Relaxed crystal structures

Mg9NiAg6 (Pm-3m), relaxed in r2SCAN:
{"group": "Pm-3m", "cell": {"a": 6.593}, "sites": [["Ni", "1a", 0, 0, 0], ["Mg", "1b", 0.5, 0.5, 0.5], ["Ag", "3c", 0, 0.5, 0.5], ["Ag", "3d", 0.5, 0, 0], ["Mg", "8g", 0.2362, 0.2362, 0.2362]]}

Mg9NiAu6 (Pm-3m), relaxed in r2SCAN:
{"group": "Pm-3m", "cell": {"a": 6.525}, "sites": [["Ni", "1a", 0, 0, 0], ["Mg", "1b", 0.5, 0.5, 0.5], ["Au", "3c", 0, 0.5, 0.5], ["Au", "3d", 0.5, 0, 0], ["Mg", "8g", 0.2377, 0.2377, 0.2377]]}

Mg9PtAu6 (Pm-3m), relaxed in r2SCAN:
{"group": "Pm-3m", "cell": {"a": 6.556}, "sites": [["Pt", "1a", 0, 0, 0], ["Mg", "1b", 0.5, 0.5, 0.5], ["Au", "3c", 0, 0.5, 0.5], ["Au", "3d", 0.5, 0, 0], ["Mg", "8g", 0.2396, 0.2396, 0.2396]]}

Mg8TiHg7 (R3m), relaxed in r2SCAN:
{"group": "R3m", "cell": {"a": 9.725, "c": 11.891}, "sites": [["Ti", "3a", 0, 0, 0], ["Mg", "3a", 0, 0, 0.5076], ["Mg", "3a", 0, 0, 0.2502], ["Mg", "9b", 0.8312, 0.1688, 0.1694], ["Mg", "9b", 0.1694, 0.8306, 0.3382], ["Hg", "3a", 0, 0, 0.7555], ["Hg", "9b", 0.164, 0.836, 0.0853], ["Hg", "9b", 0.8355, 0.1645, 0.9219]]}

Mg8ZrHg7 (Pmm2), relaxed in r2SCAN:
{"group": "Pmm2", "cell": {"a": 4.794, "b": 4.775, "c": 14.428}, "sites": [["Zr", "1a", 0, 0, 0], ["Mg", "1d", 0.5, 0.5, 0.0006], ["Mg", "1a", 0, 0, 0.2448], ["Mg", "1d", 0.5, 0.5, 0.2504], ["Mg", "1a", 0, 0, 0.5087], ["Mg", "1d", 0.5, 0.5, 0.5081], ["Mg", "1a", 0, 0, 0.7528], ["Mg", "1d", 0.5, 0.5, 0.7467], ["Mg", "1b", 0, 0.5, 0.3772], ["Hg", "1c", 0.5, 0, 0.3782], ["Hg", "1b", 0, 0.5, 0.1321], ["Hg", "1c", 0.5, 0, 0.1239], ["Hg", "1b", 0, 0.5, 0.6233], ["Hg", "1c", 0.5, 0, 0.6315], ["Hg", "1b", 0, 0.5, 0.8738], ["Hg", "1c", 0.5, 0, 0.8743]]}

Mg8TiHg7 (Pmm2), relaxed in r2SCAN:
{"group": "Pmm2", "cell": {"a": 4.742, "b": 4.743, "c": 14.436}, "sites": [["Ti", "1a", 0, 0, 0], ["Mg", "1d", 0.5, 0.5, 0.0009], ["Mg", "1a", 0, 0, 0.2414], ["Mg", "1d", 0.5, 0.5, 0.2465], ["Mg", "1a", 0, 0, 0.5093], ["Mg", "1d", 0.5, 0.5, 0.5085], ["Mg", "1a", 0, 0, 0.7573], ["Mg", "1d", 0.5, 0.5, 0.7519], ["Mg", "1b", 0, 0.5, 0.376], ["Hg", "1c", 0.5, 0, 0.3769], ["Hg", "1b", 0, 0.5, 0.1268], ["Hg", "1c", 0.5, 0, 0.1183], ["Hg", "1b", 0, 0.5, 0.6257], ["Hg", "1c", 0.5, 0, 0.6338], ["Hg", "1b", 0, 0.5, 0.881], ["Hg", "1c", 0.5, 0, 0.88]]}

Mg8TiHg5Zn2 (Pmm2), relaxed in r2SCAN:
{"group": "Pmm2", "cell": {"a": 4.657, "b": 4.662, "c": 14.39}, "sites": [["Ti", "1a", 0, 0, 0], ["Mg", "1d", 0.5, 0.5, -0.0012], ["Mg", "1a", 0, 0, 0.2488], ["Mg", "1d", 0.5, 0.5, 0.2547], ["Mg", "1a", 0, 0, 0.525], ["Mg", "1d", 0.5, 0.5, 0.5233], ["Mg", "1a", 0, 0, 0.7496], ["Mg", "1d", 0.5, 0.5, 0.7447], ["Mg", "1b", 0, 0.5, 0.3892], ["Hg", "1c", 0.5, 0, 0.3881], ["Hg", "1b", 0, 0.5, 0.1287], ["Hg", "1c", 0.5, 0, 0.1211], ["Zn", "1b", 0, 0.5, 0.6311], ["Zn", "1c", 0.5, 0, 0.6372], ["Hg", "1b", 0, 0.5, 0.8742], ["Hg", "1c", 0.5, 0, 0.8735]]}

Mg8TiHg6Zn (Pmm2), relaxed in r2SCAN:
{"group": "Pmm2", "cell": {"a": 4.703, "b": 4.699, "c": 14.412}, "sites": [["Ti", "1a", 0, 0, 0], ["Mg", "1d", 0.5, 0.5, 0.0005], ["Mg", "1a", 0, 0, 0.2447], ["Mg", "1d", 0.5, 0.5, 0.25], ["Mg", "1a", 0, 0, 0.5159], ["Mg", "1d", 0.5, 0.5, 0.5147], ["Mg", "1a", 0, 0, 0.7537], ["Mg", "1d", 0.5, 0.5, 0.7484], ["Mg", "1b", 0, 0.5, 0.3807], ["Hg", "1c", 0.5, 0, 0.3827], ["Hg", "1b", 0, 0.5, 0.1287], ["Hg", "1c", 0.5, 0, 0.1194], ["Hg", "1b", 0, 0.5, 0.6283], ["Zn", "1c", 0.5, 0, 0.6353], ["Hg", "1b", 0, 0.5, 0.8802], ["Hg", "1c", 0.5, 0, 0.8752]]}

Mg8TiHg7 (P4/mmm), relaxed in r2SCAN:
{"group": "P4/mmm", "cell": {"a": 4.722, "c": 14.525}, "sites": [["Ti", "1a", 0, 0, 0], ["Hg", "1c", 0.5, 0.5, 0], ["Mg", "4i", 0, 0.5, 0.1278], ["Mg", "4i", 0, 0.5, 0.3748], ["Hg", "2g", 0, 0, 0.242], ["Hg", "2h", 0.5, 0.5, 0.255], ["Hg", "1b", 0, 0, 0.5], ["Hg", "1d", 0.5, 0.5, 0.5]]}

Mg8TiHg7 (P4mm), relaxed in r2SCAN:
{"group": "P4mm", "cell": {"a": 3.392, "c": 28.454}, "sites": [["Ti", "1a", 0, 0, 0], ["Hg", "1b", 0.5, 0.5, 0.0601], ["Mg", "1a", 0, 0, 0.1211], ["Hg", "1b", 0.5, 0.5, 0.1827], ["Mg", "1a", 0, 0, 0.2447], ["Hg", "1b", 0.5, 0.5, 0.3089], ["Mg", "1a", 0, 0, 0.3679], ["Mg", "1b", 0.5, 0.5, 0.4387], ["Mg", "1a", 0, 0, 0.5096], ["Hg", "1b", 0.5, 0.5, 0.5685], ["Mg", "1a", 0, 0, 0.6317], ["Hg", "1b", 0.5, 0.5, 0.6937], ["Mg", "1a", 0, 0, 0.7562], ["Hg", "1b", 0.5, 0.5, 0.8179], ["Mg", "1a", 0, 0, 0.8793], ["Hg", "1b", 0.5, 0.5, 0.9402]]}

Mg8TiHg7 (I4/mmm), relaxed in r2SCAN:
{"group": "I4/mmm", "cell": {"a": 9.417, "c": 7.401}, "sites": [["Mg", "16n", 0, 0.2489, 0.2756], ["Ti", "2a", 0, 0, 0], ["Hg", "2b", 0, 0, 0.5], ["Hg", "4c", 0, 0.5, 0], ["Hg", "8h", 0.2221, 0.2221, 0]]}
